Relaxed structures: Mo0.5W0.5Se2 on GeBi2Te4

In the stack, the two sheets are strained by up to about 3% to share a cell.

The stack (Bi18Ge9Mo8Se32Te36W8), relaxed in r2SCAN+rVV10:
111
Lattice="13.0984 0 0 -6.5486 11.3432 0 0 0 31.9225" pbc="T T F"
Te 0 0 7.023
Te 4.366 0 7.022
Te 8.732 0 7.022
Te -2.183 3.781 7.022
Te 2.183 3.781 7.022
Te 6.549 3.781 7.022
Te -4.366 7.563 7.022
Te 0 7.562 7.021
Te 4.366 7.562 7.022
Bi 2.183 1.26 8.745
Bi 6.549 1.26 8.745
Bi 10.915 1.26 8.745
Bi 0 5.041 8.744
Bi 4.366 5.042 8.745
Bi 8.732 5.041 8.745
Bi -2.183 8.823 8.744
Bi 2.184 8.823 8.745
Bi 6.549 8.823 8.745
Te 0 2.522 10.845
Te 4.367 2.521 10.845
Te 8.732 2.521 10.844
Te -2.182 6.302 10.843
Te 2.183 6.302 10.843
Te 6.549 6.302 10.844
Te -4.365 10.082 10.845
Te 0.001 10.082 10.843
Te 4.365 10.082 10.844
Ge 0.001 0.001 12.499
Ge 4.371 0.001 12.503
Ge 8.725 0 12.502
Ge -2.186 3.786 12.502
Ge 2.186 3.785 12.503
Ge 6.549 3.781 12.503
Ge -4.362 7.557 12.502
Ge 0 7.562 12.503
Ge 4.364 7.556 12.502
Te 2.184 1.261 14.154
Te 6.55 1.262 14.162
Te 10.913 1.261 14.158
Te -0.001 5.043 14.16
Te 4.368 5.041 14.162
Te 8.731 5.041 14.164
Te -2.182 8.821 14.16
Te 2.183 8.822 14.162
Te 6.549 8.82 14.158
Bi 0.002 2.519 16.255
Bi 4.362 2.518 16.254
Bi 8.735 2.516 16.25
Bi -2.178 6.304 16.252
Bi 2.181 6.303 16.256
Bi 6.547 6.306 16.25
Bi -4.366 10.085 16.256
Bi 0.001 10.08 16.256
Bi 4.367 10.083 16.255
Te 0.002 0.001 17.989
Te -2.17 3.777 17.975
Te 2.178 3.779 17.987
Te 6.542 3.777 17.967
Te -4.363 7.575 17.976
Te 0.004 7.564 17.988
Te 4.359 7.569 17.982
Te -2.188 11.34 17.987
Te 2.186 11.333 17.982
Se 1.951 1.118 21.572
Se 5.228 1.123 21.583
Se 8.496 1.128 21.594
Se 11.766 1.119 21.575
Se 0.306 3.952 21.578
Se 3.595 3.953 21.583
Se 6.863 3.953 21.612
Se 10.123 3.954 21.599
Se -1.334 6.783 21.585
Se 1.951 6.784 21.573
Se 5.232 6.78 21.593
Se 8.494 6.776 21.599
Se -2.966 9.619 21.578
Se 0.31 9.627 21.573
Se 3.586 9.624 21.577
Se 6.861 9.616 21.574
Mo 0.306 0.167 23.248
W 3.591 0.173 23.251
Mo 6.855 0.168 23.259
W 10.14 0.173 23.257
Mo -1.333 3.003 23.259
W 1.953 3.01 23.251
Mo 5.217 3.002 23.269
W 8.501 3.01 23.278
Mo -2.969 5.839 23.271
W 0.316 5.845 23.253
Mo 3.581 5.839 23.259
W 6.865 5.844 23.278
Mo -4.606 8.673 23.259
W -1.321 8.681 23.253
Mo 1.943 8.674 23.25
W 5.228 8.68 23.256
Se 1.947 1.115 24.922
Se 5.22 1.11 24.935
Se 8.498 1.109 24.938
Se 11.774 1.112 24.93
Se 6.855 3.949 24.948
Se 0.311 3.95 24.927
Se 3.58 3.951 24.934
Se 10.139 3.951 24.945
Se -1.322 6.79 24.932
Se 1.946 6.787 24.93
Se 5.217 6.791 24.937
Se 8.499 6.791 24.945
Se -2.964 9.623 24.926
Se 0.311 9.621 24.929
Se 3.583 9.621 24.927
Se 6.859 9.626 24.929
